Relaxed crystal structures

Cs2AlF5 (P4/mmm), relaxed in r2SCAN:
{"group": "P4/mmm", "cell": {"a": 3.703, "c": 10.134}, "sites": [["Cs", "2h", 0.5, 0.5, 0.321], ["Al", "1a", 0, 0, 0], ["F", "2f", 0, 0.5, 0], ["F", "2g", 0, 0, 0.1734], ["F", "1b", 0, 0, 0.5]]}

CsHg2F3 (P4/mmm), relaxed in r2SCAN:
{"group": "P4/mmm", "cell": {"a": 3.767, "c": 9.701}, "sites": [["Cs", "1d", 0.5, 0.5, 0.5], ["Hg", "2g", 0, 0, 0.1285], ["F", "1c", 0.5, 0.5, 0], ["F", "2g", 0, 0, 0.3465]]}

Cs4Sc3F13 (P4/mmm), relaxed in r2SCAN:
{"group": "P4/mmm", "cell": {"a": 4.038, "c": 23.877}, "sites": [["Cs", "2h", 0.5, 0.5, 0.1419], ["Cs", "2h", 0.5, 0.5, 0.4231], ["Sc", "1a", 0, 0, 0], ["Sc", "2g", 0, 0, 0.2839], ["F", "2f", 0, 0.5, 0], ["F", "4i", 0, 0.5, 0.2839], ["F", "2g", 0, 0, 0.0828], ["F", "2g", 0, 0, 0.2011], ["F", "2g", 0, 0, 0.3666], ["F", "1b", 0, 0, 0.5]]}

Cs2Rb2Sc3F13 (P4/mmm), relaxed in r2SCAN:
{"group": "P4/mmm", "cell": {"a": 4.02, "c": 23.539}, "sites": [["Cs", "2h", 0.5, 0.5, 0.1443], ["Rb", "2h", 0.5, 0.5, 0.4258], ["Sc", "1a", 0, 0, 0], ["Sc", "2g", 0, 0, 0.2888], ["F", "2f", 0, 0.5, 0], ["F", "4i", 0, 0.5, 0.2889], ["F", "2g", 0, 0, 0.0841], ["F", "2g", 0, 0, 0.2047], ["F", "2g", 0, 0, 0.3727], ["F", "1b", 0, 0, 0.5]]}
